Relaxed structures from a DFT study of interstitial H in amorphous In-Ga-Zn oxide (In:Ga:Zn = 3:1:2)

They can include metastable forms and reference structures, such as a clean host or a free molecule. Learned potentials proposed many of the starting structures, and made any amorphous part.

A periodic cell (Ga12HIn36O96Zn24, charge +1), relaxed in HSE06:
169
Lattice="13.0442 0 0 0 13.0442 0 0 0 13.0442" pbc="T T T"
O 8.958 9.673 0.11
O 11.771 9.981 0.067
O 3.38 0.064 0.201
O 5.94 1.496 0.252
O 8.902 1.707 0.63
In 2.29 11.32 0.554
O 1.252 8.002 0.737
Ga 12.168 1.419 0.813
In 7.552 0.158 0.915
O 0.895 1.744 0.91
O 9.633 4.245 1.031
In 10.288 11.221 1.04
O 8.258 6.903 1.08
O 11.741 12.749 1.229
O 6.344 4.434 1.287
O 3.689 5.676 1.282
Ga 8.005 8.684 1.282
O 6.165 8.976 1.404
O 3.464 2.461 1.549
O 4.256 11.213 1.64
Zn 5.33 7.025 1.67
In 10.129 6.121 1.787
In 12.779 9.035 1.751
In 4.524 0.588 1.904
Ga 9.504 2.712 2.059
Zn 4.456 4.043 2.126
O 8.671 11.915 2.102
In 2.27 6.968 2.222
O 11.347 2.35 2.292
O 1.252 11.085 2.35
O 11.26 7.733 2.499
O 6.346 0.237 2.731
O 11.436 10.402 2.736
In 1.868 1.888 2.786
O 3.905 8.072 2.919
O 8.681 9.095 2.943
In 4.821 9.911 3.071
In 12.482 12.135 3.077
O 11.579 5.208 3.214
In 7.195 4.605 3.327
O 8.297 2.754 3.397
O 0.856 8.093 3.441
Ga 12.123 3.524 3.512
O 0.93 3.583 3.459
O 5.959 6.492 3.514
O 5.473 3.412 3.672
O 8.772 5.981 3.698
O 0.725 0.497 3.832
O 3.398 0.654 3.793
O 2.779 5.706 3.876
Zn 10.42 9.251 3.944
In 7.942 11.289 3.886
Zn 2.336 12.033 3.851
In 7.55 7.742 3.992
In 12.339 6.864 4.176
In 6.763 1.574 4.286
O 6.471 9.838 4.279
O 3.45 10.529 4.547
Zn 1.862 9.269 4.673
O 11.368 12.688 4.746
Ga 1.772 4.516 4.822
In 4.141 6.984 4.856
O 7.807 12.96 5.127
O 11.908 2.996 5.266
O 11.543 8.401 5.339
O 9.3 10.41 5.265
Zn 4.9 3.949 5.443
H 5.941 8.926 5.437
In 12.559 1.085 5.643
O 2.942 3.391 5.649
O 7.388 4.338 5.66
O 0.431 5.55 5.69
Zn 8.798 5.668 5.709
O 0.991 10.77 5.73
O 2.625 8.022 5.924
O 5.538 2.044 6.002
O 7.888 7.608 6.001
O 5.303 8.433 6.021
In 3.43 1.387 6.107
In 10.297 12.053 6.346
O 4.854 5.678 6.434
O 1.339 0.723 6.536
In 4.317 10.293 6.48
Zn 12.045 4.416 6.586
Zn 12.652 9.682 6.58
O 10.485 5.704 6.691
O 3.543 12.256 6.783
Zn 1.294 7.003 6.878
In 8.205 9.582 6.934
Ga 1.658 11.985 6.94
Zn 7.301 12.529 6.942
Zn 11.038 7.546 7.096
O 6.263 10.92 7.153
O 11.147 0.762 7.296
In 7.09 3.099 7.288
In 6.351 6.973 7.451
O 11.815 11.11 7.63
O 12.875 8.055 7.661
O 7.716 1.157 7.759
O 8.997 11.413 7.823
Zn 10.21 2.21 7.977
O 9.781 8.633 8.031
Zn 3.963 5.353 8.166
O 3.572 1.58 8.28
O 8.096 6.076 8.303
O 8.898 3.52 8.364
O 11.51 3.845 8.397
Ga 9.907 5.079 8.412
O 2.249 6.423 8.443
O 3.95 9.782 8.503
O 7.135 8.682 8.585
Zn 3.716 12.798 8.697
O 5.991 4.042 8.804
O 1.523 11.878 8.772
Zn 12.524 12.678 8.78
Zn 3.292 7.996 8.986
O 4.987 6.918 9.137
In 10.465 10.361 9.116
In 5.878 10.367 9.244
O 3.073 4.03 9.259
O 0.049 1.364 9.354
Ga 8.676 7.654 9.412
In 1.928 2.144 9.484
O 10.268 6.456 9.637
Zn 0.087 8.123 9.585
In 7.73 0.719 9.729
Zn 7.319 4.983 9.879
O 7.285 11.787 9.939
In 4.692 2.96 10.019
In 1.668 5.359 10.21
O 1.865 8.754 10.213
O 4.3 11.854 10.232
In 12.119 2.885 10.313
In 2.478 10.726 10.333
O 11.331 12.075 10.35
O 11.871 9.362 10.413
O 6.031 1.472 10.516
O 9.445 1.528 10.517
O 9.15 9.299 10.507
O 12.972 6.422 10.551
O 0.942 3.52 10.819
O 7.682 6.709 10.821
Zn 5.908 7.55 10.799
O 3.257 1.647 11.074
Ga 11.308 5.946 11.105
O 10.832 4.189 11.187
O 6.124 9.48 11.206
Ga 10.448 0.248 11.421
Zn 12.553 10.882 11.494
O 2.847 6.373 11.572
In 7.941 10.732 11.578
In 4.897 0.233 11.733
O 7.582 4.033 11.778
O 1.223 11.538 11.817
O 4.774 3.962 11.941
In 10.538 8.689 11.985
Zn 2.145 8.131 12.078
O 11.449 1.651 12.165
In 9.426 3.119 12.197
O 3.263 9.83 12.376
O 9.305 12.229 12.382
Ga 4.16 5.591 12.52
O 10.801 6.797 12.645
Zn 7.445 5.925 12.691
O 5.565 6.784 12.657
O 6.39 11.875 12.707
Zn 2.455 1.859 12.816
Ga 6.234 3.278 12.896
In 5.191 10.138 12.987

A periodic cell (Ga12HIn36O96Zn24, charge +1), relaxed in r2SCAN:
169
Lattice="13.0442 0 0 0 13.0442 0 0 0 13.0442" pbc="T T T"
O 11.709 10.002 0.112
O 3.397 13.021 0.145
O 8.887 9.644 0.22
In 2.181 11.271 0.579
In 7.571 0.211 0.747
O 9.027 1.699 0.689
O 1.115 7.935 0.666
Ga 12.176 1.418 0.807
O 0.918 1.694 0.91
In 10.211 11.245 1.049
O 9.576 4.26 1.135
O 6.327 4.252 1.212
O 3.602 5.509 1.208
O 8.207 6.891 1.16
O 11.693 12.758 1.202
Ga 7.911 8.662 1.401
O 3.547 2.292 1.524
O 6.091 9.011 1.474
Zn 5.205 7.027 1.606
O 4.116 11.149 1.691
In 10.118 6.138 1.843
In 12.758 9.091 1.81
In 4.411 0.245 2.016
Ga 9.543 2.696 2.141
Zn 4.453 3.941 2.066
In 2.171 6.887 2.12
O 8.611 12.021 2.104
O 11.395 2.349 2.323
O 1.005 10.901 2.254
O 6.33 0.72 2.396
O 11.149 7.795 2.592
O 3.805 8.039 2.691
In 1.909 1.857 2.782
O 11.234 10.428 2.785
In 7.224 4.655 3.14
In 12.409 12.109 3.055
O 11.594 5.208 3.234
O 8.346 9.114 3.158
In 4.777 9.834 3.16
O 5.873 6.349 3.349
O 0.816 8.071 3.444
O 8.35 2.832 3.494
O 0.963 3.528 3.496
Ga 12.154 3.524 3.559
O 5.462 3.525 3.686
O 0.758 0.402 3.794
O 2.746 5.708 3.808
O 8.722 6.032 3.751
In 7.942 11.223 3.823
O 3.413 0.651 3.9
Zn 10.312 9.179 3.968
Zn 2.198 12.078 4.147
In 6.631 1.781 4.171
In 12.313 6.873 4.237
In 7.262 7.642 4.19
O 5.939 11.185 4.259
O 3.265 10.523 4.495
Zn 1.809 9.235 4.709
O 11.343 12.734 4.742
Ga 1.813 4.524 4.82
In 4.099 7.022 4.75
O 5.456 8.639 4.995
H 6.573 12.527 5.015
O 7.426 13.033 5.159
O 11.939 2.968 5.311
O 9.24 10.437 5.284
O 11.523 8.451 5.383
Zn 5.022 4.073 5.503
In 12.614 1.054 5.691
O 3.026 3.486 5.69
O 0.432 5.528 5.672
Zn 8.84 5.604 5.707
O 7.309 4.423 5.75
O 1.007 10.831 5.791
O 2.599 7.95 5.902
In 3.47 1.448 6.097
O 5.591 2.123 6.051
O 7.872 7.552 6.133
In 4.702 10.405 6.128
O 4.847 5.815 6.446
In 10.482 11.882 6.373
O 1.437 0.653 6.476
Zn 12.098 4.389 6.633
Zn 12.77 9.641 6.638
O 10.517 5.71 6.669
O 3.737 12.273 6.818
Zn 1.268 6.949 6.854
In 8.214 9.534 6.994
Ga 1.861 11.951 7.033
Zn 11.039 7.547 7.116
O 6.48 10.921 7.171
Zn 7.548 12.506 7.153
O 11.217 0.655 7.346
In 7.205 3.069 7.315
In 6.421 6.821 7.564
O 12.879 8.006 7.687
O 11.862 10.988 7.71
O 8.006 1.149 7.873
O 9.101 11.393 7.853
Zn 9.982 1.868 8.005
Zn 3.855 5.404 8.099
O 9.791 8.609 8.09
O 4.164 9.637 8.088
O 3.492 1.616 8.232
O 9.103 3.493 8.271
Ga 10.053 5.08 8.446
O 8.189 6.002 8.404
O 11.756 4.129 8.505
O 2.207 6.466 8.45
O 7.139 8.609 8.639
Zn 4.266 12.961 8.638
Zn 3.3 8.071 8.792
O 1.397 11.811 8.782
Zn 12.55 12.615 8.811
O 6.146 3.956 8.879
O 4.962 6.859 9.145
O 3.064 4.05 9.204
In 5.83 10.279 9.214
In 10.48 10.327 9.204
O 0.014 1.338 9.342
In 1.905 2.091 9.487
Ga 8.71 7.629 9.48
Zn 0.118 8.129 9.602
O 10.321 6.484 9.711
O 5.637 1.029 9.778
In 7.636 0.702 9.917
In 4.669 2.926 9.903
Zn 7.412 4.97 9.949
O 7.289 11.716 9.94
O 1.925 8.793 10.125
O 4.265 11.71 10.141
In 1.655 5.344 10.199
In 12.122 2.918 10.251
In 2.379 10.802 10.354
O 11.303 12.062 10.39
O 11.888 9.323 10.491
O 9.389 1.532 10.557
O 9.145 9.277 10.583
O 13.04 6.499 10.695
O 0.968 3.487 10.836
Zn 5.835 7.503 10.799
O 7.661 6.763 10.867
O 3.278 1.631 11.076
O 10.896 4.209 11.249
Ga 11.366 5.967 11.171
O 6.039 9.426 11.228
Ga 10.425 0.249 11.446
O 2.871 6.378 11.532
In 4.855 0.144 11.626
In 7.854 10.649 11.621
Zn 12.512 10.875 11.553
O 4.848 3.954 11.8
O 7.72 4.125 11.752
O 1.143 11.633 11.838
Zn 2.074 8.095 12.022
In 10.513 8.659 12.074
O 11.445 1.657 12.158
In 9.509 3.139 12.279
O 6.4 1.473 12.437
O 3.146 9.807 12.383
O 9.209 12.239 12.373
Ga 4.146 5.526 12.473
Ga 6.324 3.285 12.721
Zn 7.484 5.992 12.687
O 5.551 6.738 12.686
O 10.767 6.757 12.73
O 6.293 11.818 12.731
Zn 2.486 1.784 12.822
In 5.078 10.091 13.013

A periodic cell (Ga12HIn36O96Zn24, charge +1), relaxed in HSE06:
169
Lattice="13.0442 0 0 0 13.0442 0 0 0 13.0442" pbc="T T T"
O 11.681 9.995 0.107
O 8.874 9.646 0.217
O 3.393 13.02 0.155
In 2.199 11.259 0.579
O 8.995 1.716 0.688
O 1.117 7.91 0.669
In 7.556 0.217 0.766
Ga 12.156 1.416 0.81
O 0.895 1.707 0.908
O 9.596 4.268 1.119
In 10.202 11.245 1.053
O 6.326 4.274 1.222
O 3.605 5.533 1.214
O 8.227 6.902 1.15
O 11.672 12.762 1.222
Ga 7.91 8.664 1.404
O 3.527 2.299 1.531
O 6.091 9.017 1.476
Zn 5.199 7.038 1.617
O 4.13 11.167 1.698
In 10.117 6.136 1.841
In 12.751 9.07 1.782
In 4.403 0.268 2.014
Ga 9.531 2.713 2.13
Zn 4.447 3.949 2.066
In 2.179 6.905 2.132
O 8.593 12.005 2.097
O 0.966 10.847 2.175
O 11.38 2.363 2.318
O 6.314 0.71 2.417
O 11.161 7.778 2.577
O 3.801 8.057 2.704
In 1.892 1.859 2.768
O 11.227 10.417 2.768
In 12.44 12.068 3.027
In 7.207 4.665 3.148
O 8.341 9.102 3.163
In 4.768 9.851 3.166
O 11.588 5.209 3.251
O 5.869 6.363 3.361
O 0.813 8.071 3.435
O 8.332 2.844 3.476
O 0.964 3.522 3.5
Ga 12.155 3.526 3.553
O 0.774 0.376 3.749
O 5.463 3.532 3.685
O 2.745 5.719 3.811
O 8.696 6.034 3.752
In 7.953 11.205 3.817
O 3.425 0.7 3.9
Zn 10.325 9.175 3.966
In 6.624 1.795 4.166
In 12.325 6.876 4.221
In 7.248 7.651 4.197
O 5.964 11.161 4.263
Zn 2.25 12.157 4.254
O 3.276 10.555 4.508
Zn 1.823 9.249 4.701
O 11.412 12.665 4.747
Ga 1.815 4.529 4.815
In 4.093 7.031 4.759
O 5.439 8.644 4.992
H 6.57 12.516 4.957
O 7.409 13.036 5.123
O 11.958 2.94 5.297
O 9.241 10.444 5.285
O 11.529 8.43 5.378
Zn 5.03 4.085 5.503
In 12.63 1.03 5.662
O 3.024 3.5 5.699
O 0.432 5.522 5.666
Zn 8.819 5.602 5.704
O 7.302 4.401 5.752
O 1.036 10.799 5.835
O 2.587 7.942 5.888
O 5.587 2.126 6.046
In 3.477 1.476 6.115
O 7.85 7.572 6.133
In 4.721 10.407 6.133
O 1.466 0.607 6.397
In 10.511 11.864 6.373
O 4.86 5.833 6.453
Zn 12.085 4.382 6.611
O 10.502 5.702 6.668
Zn 12.779 9.633 6.667
O 3.752 12.269 6.832
Zn 1.27 6.942 6.861
In 8.225 9.538 7
Zn 11.039 7.54 7.113
Ga 1.885 11.936 7.055
Zn 7.567 12.497 7.087
O 6.496 10.91 7.17
O 11.229 0.654 7.306
In 7.189 3.069 7.319
In 6.419 6.845 7.571
O 12.877 7.994 7.697
O 11.861 10.984 7.727
O 7.997 1.144 7.837
O 9.117 11.395 7.837
Zn 9.985 1.877 7.927
Zn 3.874 5.414 8.12
O 9.792 8.609 8.092
O 4.191 9.641 8.09
O 3.469 1.61 8.239
O 9.089 3.483 8.239
Ga 10.041 5.063 8.431
O 8.169 6 8.399
O 11.725 4.087 8.481
O 2.22 6.466 8.456
O 7.149 8.614 8.64
Zn 4.257 12.968 8.659
Zn 3.31 8.079 8.806
O 1.409 11.822 8.796
Zn 12.555 12.622 8.832
O 6.146 3.929 8.894
O 4.975 6.874 9.15
O 3.083 4.051 9.225
In 5.845 10.28 9.214
In 10.48 10.322 9.205
O 0.026 1.357 9.339
In 1.912 2.108 9.508
Ga 8.709 7.62 9.473
Zn 0.121 8.132 9.615
O 10.304 6.457 9.698
O 5.648 1.041 9.816
In 7.641 0.675 9.855
In 4.672 2.929 9.934
O 7.293 11.706 9.937
Zn 7.402 4.97 9.952
O 1.935 8.809 10.135
In 12.129 2.931 10.239
In 1.669 5.355 10.201
O 4.262 11.718 10.159
In 2.386 10.81 10.365
O 11.292 12.067 10.394
O 11.877 9.322 10.491
O 9.341 1.514 10.58
O 9.145 9.282 10.581
O 13.029 6.473 10.663
O 0.963 3.507 10.814
Zn 5.855 7.52 10.81
O 7.667 6.757 10.864
O 3.275 1.635 11.084
O 10.895 4.195 11.244
Ga 11.358 5.959 11.158
O 6.046 9.445 11.231
Ga 10.402 0.248 11.448
O 2.871 6.373 11.54
In 4.856 0.152 11.643
In 7.859 10.657 11.623
Zn 12.497 10.875 11.564
O 4.849 3.964 11.816
O 7.713 4.111 11.764
O 1.149 11.593 11.846
Zn 2.099 8.1 12.036
In 10.498 8.663 12.069
O 11.424 1.65 12.161
In 9.503 3.133 12.27
O 3.176 9.806 12.403
O 9.209 12.23 12.385
O 6.328 1.477 12.53
Ga 4.15 5.537 12.483
Ga 6.317 3.289 12.743
Zn 7.481 5.99 12.692
O 5.552 6.743 12.687
O 10.771 6.768 12.705
O 6.299 11.826 12.725
Zn 2.48 1.781 12.834
In 5.098 10.108 13.022

A periodic cell (Ga12HIn36O96Zn24, charge +1), relaxed in r2SCAN:
169
Lattice="13.0442 0 0 0 13.0442 0 0 0 13.0442" pbc="T T T"
O 11.758 9.978 0.067
O 8.918 9.661 0.189
O 3.506 0.128 0.522
O 5.955 1.68 0.461
In 2.193 11.433 0.507
O 8.916 1.652 0.627
O 1.204 8.045 0.674
Ga 12.146 1.359 0.818
O 0.889 1.598 0.893
In 7.489 0.172 0.993
O 9.615 4.22 1.018
In 10.27 11.22 1.047
O 8.194 6.922 1.064
O 6.431 4.695 1.242
O 3.731 5.896 1.213
O 11.76 12.691 1.258
Ga 7.971 8.683 1.389
Zn 5.671 6.726 1.515
O 6.087 8.881 1.464
H 4.442 11.922 1.487
O 3.26 2.778 1.566
O 4.185 10.985 1.567
In 12.722 8.999 1.756
In 10.007 6.087 1.875
Ga 9.511 2.686 2.036
O 8.68 11.958 2.14
In 2.274 7.078 2.173
In 4.769 1.486 2.27
O 11.342 2.302 2.303
O 1.269 11.066 2.34
Zn 3.963 4.41 2.435
O 11.189 7.691 2.517
In 1.783 1.834 2.776
O 11.367 10.345 2.764
O 6.361 0.295 2.877
O 8.54 9.062 3.08
In 4.85 9.819 3.121
In 12.494 12.042 3.115
O 3.634 8.202 3.219
In 7.121 4.603 3.308
O 11.436 5.139 3.324
O 8.291 2.757 3.369
O 0.805 8.04 3.421
O 5.302 3.393 3.471
O 0.862 3.549 3.458
O 5.847 6.481 3.493
Ga 12.059 3.471 3.572
O 8.644 6.033 3.667
O 3.413 0.785 3.829
O 2.831 5.544 3.759
Zn 2.387 12.076 3.847
O 0.78 0.391 3.872
In 8.033 11.257 3.928
Zn 10.361 9.132 3.96
In 12.314 6.803 4.189
In 7.218 7.887 4.25
O 6.41 10.07 4.382
In 7.084 1.463 4.479
O 3.486 10.615 4.53
Zn 1.971 9.222 4.603
O 11.384 12.681 4.745
Ga 1.76 4.444 4.815
In 4.093 6.912 4.929
O 11.911 2.912 5.325
O 11.54 8.354 5.348
O 9.353 10.332 5.31
O 8.134 12.9 5.287
Zn 4.888 3.847 5.367
O 2.933 3.322 5.641
O 7.392 4.28 5.577
Zn 8.84 5.651 5.598
In 12.638 1.006 5.693
O 0.448 5.498 5.671
O 1.024 10.693 5.697
O 5.601 2.021 5.909
O 2.563 7.953 5.943
O 5.42 8.223 5.925
In 3.477 1.304 6.097
O 8.048 7.533 6.072
In 4.584 10.156 6.332
In 10.304 12.022 6.34
O 4.842 5.501 6.423
O 1.432 0.616 6.559
Zn 12.071 4.382 6.597
Zn 12.682 9.626 6.555
O 10.496 5.65 6.651
O 3.676 12.163 6.793
Zn 1.252 6.95 6.9
Ga 1.789 11.85 6.913
In 8.223 9.538 6.968
Zn 11.014 7.502 7.087
Zn 7.408 12.469 7.079
O 6.39 10.862 7.185
O 11.209 0.697 7.329
In 7.081 3.12 7.287
In 6.346 6.94 7.404
O 11.841 11.049 7.616
O 12.847 7.998 7.67
O 7.491 1.139 7.84
Zn 10.33 2.194 7.938
O 9.033 11.4 7.879
Zn 3.958 5.25 8.15
O 9.806 8.602 8.067
O 3.673 1.52 8.314
O 8.956 3.431 8.251
O 8.087 5.982 8.302
O 11.555 3.827 8.406
Ga 9.89 5.04 8.372
O 2.255 6.348 8.427
O 4.018 9.726 8.417
O 7.144 8.613 8.626
O 1.526 11.807 8.737
Zn 12.588 12.603 8.746
Zn 3.88 12.726 8.668
O 6.004 3.975 8.857
Zn 3.295 7.963 8.884
O 4.975 6.836 9.089
In 10.498 10.343 9.138
In 5.886 10.339 9.247
O 0.073 1.305 9.341
O 3.087 3.95 9.286
Ga 8.711 7.624 9.398
In 1.968 2.043 9.505
O 10.29 6.415 9.597
Zn 0.072 8.079 9.58
In 7.69 0.736 9.809
Zn 7.306 4.974 9.884
O 7.262 11.785 9.979
In 4.713 2.89 10.082
O 1.867 8.731 10.137
In 1.651 5.293 10.194
In 12.144 2.833 10.325
In 2.482 10.707 10.291
O 4.324 11.826 10.274
O 11.363 12.05 10.341
O 11.891 9.32 10.445
O 9.459 1.517 10.512
O 9.152 9.297 10.535
O 12.974 6.392 10.577
Zn 5.938 7.507 10.662
O 6.063 1.471 10.777
O 7.735 6.704 10.791
O 0.977 3.441 10.869
Ga 11.293 5.916 11.098
O 3.264 1.564 11.16
O 10.837 4.152 11.175
O 6.167 9.422 11.183
Ga 10.455 0.211 11.398
O 2.801 6.388 11.527
Zn 12.566 10.853 11.494
In 7.936 10.723 11.615
O 1.207 11.634 11.747
O 7.589 4.045 11.757
In 4.856 0.185 11.893
O 4.742 3.986 11.968
Zn 2.068 8.134 12.009
In 10.512 8.66 12.017
O 11.449 1.611 12.169
In 9.421 3.077 12.18
O 3.191 9.859 12.334
Ga 4.152 5.658 12.443
O 9.305 12.209 12.376
O 5.594 6.813 12.508
Zn 7.563 5.955 12.603
O 10.726 6.744 12.636
O 6.326 11.822 12.821
Zn 2.484 1.888 12.881
Ga 6.228 3.429 12.948
In 5.159 9.923 12.91

A periodic cell (Ga12HIn36O96Zn24, charge +1), relaxed in HSE06:
169
Lattice="13.0442 0 0 0 13.0442 0 0 0 13.0442" pbc="T T T"
O 11.728 9.959 0.067
O 8.903 9.659 0.181
O 3.5 0.11 0.49
O 5.95 1.702 0.483
In 2.217 11.422 0.507
O 8.899 1.648 0.639
O 1.203 8.048 0.676
Ga 12.13 1.35 0.825
O 0.869 1.612 0.893
In 7.466 0.181 1.014
O 9.613 4.211 1.032
O 8.198 6.921 1.065
In 10.261 11.216 1.053
O 3.73 5.922 1.215
O 6.423 4.697 1.27
O 11.746 12.684 1.275
Ga 7.973 8.682 1.39
Zn 5.693 6.717 1.513
O 6.09 8.887 1.453
H 4.456 11.942 1.492
O 3.25 2.775 1.573
O 4.226 11.003 1.573
In 12.662 8.914 1.714
In 9.969 6.058 1.922
Ga 9.493 2.679 2.046
O 8.649 11.93 2.131
In 2.277 7.097 2.175
In 4.777 1.538 2.296
O 11.325 2.304 2.304
Zn 3.936 4.426 2.43
O 1.338 11.136 2.352
O 11.167 7.65 2.517
O 11.398 10.318 2.739
In 1.769 1.837 2.765
O 6.348 0.33 2.88
O 8.548 9.039 3.082
In 4.849 9.815 3.119
In 12.529 12.012 3.094
O 3.617 8.221 3.23
In 7.098 4.596 3.328
O 11.435 5.132 3.346
O 8.27 2.752 3.377
O 0.784 8.024 3.393
O 5.279 3.418 3.477
O 0.859 3.546 3.46
O 5.846 6.506 3.503
Ga 12.059 3.463 3.569
O 8.62 6.006 3.68
O 0.756 0.414 3.846
O 3.404 0.812 3.819
O 2.825 5.553 3.758
Zn 2.437 12.096 3.816
In 8.046 11.251 3.936
Zn 10.375 9.132 3.961
In 12.319 6.793 4.187
In 7.214 7.897 4.25
O 6.423 10.062 4.35
In 7.08 1.458 4.491
O 3.515 10.621 4.54
Zn 1.99 9.213 4.599
O 11.427 12.605 4.745
Ga 1.762 4.445 4.808
In 4.093 6.919 4.931
O 11.912 2.885 5.315
O 11.548 8.331 5.344
O 9.355 10.329 5.31
O 8.125 12.899 5.27
Zn 4.883 3.851 5.384
O 2.925 3.326 5.647
O 7.365 4.258 5.587
Zn 8.803 5.644 5.62
In 12.642 0.981 5.653
O 0.443 5.482 5.668
O 1.05 10.655 5.72
O 5.595 2.017 5.902
O 2.536 7.907 5.914
O 5.403 8.239 5.925
In 3.461 1.315 6.107
O 8.027 7.546 6.068
In 4.62 10.186 6.327
In 10.356 11.979 6.346
O 4.84 5.52 6.43
O 1.427 0.589 6.52
Zn 12.058 4.369 6.577
O 10.485 5.64 6.646
Zn 12.706 9.605 6.573
O 3.686 12.178 6.782
Zn 1.246 6.925 6.909
Ga 1.806 11.84 6.901
In 8.238 9.536 6.973
Zn 11.018 7.49 7.085
Zn 7.456 12.468 7.079
O 6.422 10.86 7.178
O 11.231 0.678 7.296
In 7.074 3.107 7.297
In 6.334 6.968 7.404
O 11.861 11.031 7.634
O 12.846 7.98 7.68
O 7.459 1.133 7.859
Zn 10.365 2.197 7.881
O 9.065 11.386 7.865
O 9.81 8.597 8.067
O 8.967 3.414 8.197
Zn 3.96 5.274 8.163
O 3.622 1.531 8.309
O 8.072 5.979 8.284
O 11.55 3.812 8.398
Ga 9.884 5.022 8.355
O 2.26 6.365 8.445
O 4.056 9.739 8.395
O 7.153 8.619 8.62
O 1.567 11.821 8.733
Zn 3.815 12.733 8.672
Zn 12.601 12.618 8.753
O 6.018 3.943 8.878
Zn 3.307 7.988 8.878
O 4.987 6.855 9.09
In 10.51 10.336 9.139
In 5.901 10.35 9.239
O 3.103 3.972 9.31
O 0.079 1.326 9.354
Ga 8.712 7.612 9.377
In 1.964 2.081 9.516
O 10.273 6.384 9.584
Zn 0.081 8.086 9.592
In 7.659 0.747 9.822
Zn 7.299 4.983 9.878
O 7.268 11.79 9.972
In 4.706 2.906 10.11
O 1.885 8.755 10.142
In 1.659 5.317 10.203
In 12.144 2.846 10.328
In 2.478 10.722 10.312
O 4.305 11.834 10.277
O 11.363 12.058 10.337
O 11.884 9.321 10.445
O 9.152 9.311 10.524
O 9.413 1.506 10.552
O 12.966 6.384 10.558
Zn 5.955 7.532 10.669
O 6.034 1.466 10.782
O 0.965 3.475 10.84
O 7.74 6.708 10.774
Ga 11.288 5.911 11.085
O 3.251 1.584 11.159
O 10.835 4.142 11.186
O 6.168 9.45 11.181
Ga 10.446 0.211 11.396
O 2.802 6.391 11.544
Zn 12.541 10.854 11.507
In 7.946 10.737 11.607
O 7.598 4.048 11.781
O 1.203 11.589 11.77
In 4.838 0.187 11.884
O 4.751 3.998 11.984
Zn 2.096 8.149 12.018
In 10.489 8.664 11.999
O 11.439 1.604 12.174
In 9.419 3.071 12.194
O 3.222 9.864 12.357
O 9.331 12.182 12.374
Ga 4.159 5.668 12.451
O 5.611 6.801 12.501
Zn 7.582 5.967 12.588
O 10.725 6.761 12.602
O 6.335 11.849 12.809
Zn 2.479 1.871 12.893
In 5.186 9.957 12.915
Ga 6.233 3.444 12.968
